Relaxed crystal structures

CaSbO2Cl (P21/m), relaxed in r2SCAN+rVV10:
{"group": "P2_1/m", "cell": {"a": 6.363, "b": 4.013, "c": 7.585, "beta": 104.89}, "sites": [["Ca", "2e", 0.1826, 0.25, 0.4271], ["Sb", "2e", 0.169, 0.25, 0.9113], ["O", "2e", 0.9649, 0.25, 0.0872], ["O", "2e", 0.9932, 0.25, 0.6579], ["Cl", "2e", 0.569, 0.25, 0.3277]]}

Sr2CdSbP (Cmc21), relaxed in r2SCAN+rVV10:
{"group": "Cmc2_1", "cell": {"a": 4.505, "b": 16.752, "c": 7.942}, "sites": [["Sr", "4a", 0, 0.0383, 0], ["Sr", "4a", 0, 0.219, 0.3808], ["Cd", "4a", 0, 0.4036, 0.1648], ["Sb", "4a", 0, 0.4273, 0.795], ["P", "4a", 0, 0.171, 0.7504]]}

CdSbSe2Cl (C2/m), relaxed in r2SCAN+rVV10:
{"group": "C2/m", "cell": {"a": 13.297, "b": 4.001, "c": 9.854, "beta": 92.56}, "sites": [["Cd", "2a", 0, 0, 0], ["Cd", "2c", 0, 0, 0.5], ["Sb", "4i", 0.2768, 0, 0.3055], ["Se", "4i", 0.0906, 0, 0.7517], ["Se", "4i", 0.3571, 0, 0.5542], ["Cl", "4i", 0.3795, 0, 0.917]]}

CdSbSe2Cl (Pnma), relaxed in r2SCAN+rVV10:
{"group": "Pnma", "cell": {"a": 10.003, "b": 4.029, "c": 12.656}, "sites": [["Cd", "4c", 0.0119, 0.25, 0.2792], ["Sb", "4c", 0.3158, 0.25, 0.5298], ["Se", "4c", 0.7485, 0.25, 0.3295], ["Se", "4c", 0.5522, 0.25, 0.6164], ["Cl", "4c", 0.9234, 0.25, 0.6011]]}

BaSbO2Br (Cmcm), relaxed in r2SCAN+rVV10:
{"group": "Cmcm", "cell": {"a": 5.936, "b": 13.112, "c": 5.591}, "sites": [["Ba", "4c", 0, 0.1207, 0.25], ["Sb", "4c", 0, 0.4319, 0.25], ["O", "8e", 0.2854, 0, 0], ["Br", "4c", 0, 0.751, 0.25]]}

CaSbO2Cl (Cmcm), relaxed in r2SCAN+rVV10:
{"group": "Cmcm", "cell": {"a": 5.494, "b": 11.44, "c": 5.364}, "sites": [["Ca", "4c", 0, 0.1121, 0.25], ["Sb", "4c", 0, 0.4171, 0.25], ["O", "8e", 0.2677, 0, 0], ["Cl", "4c", 0, 0.7574, 0.25]]}
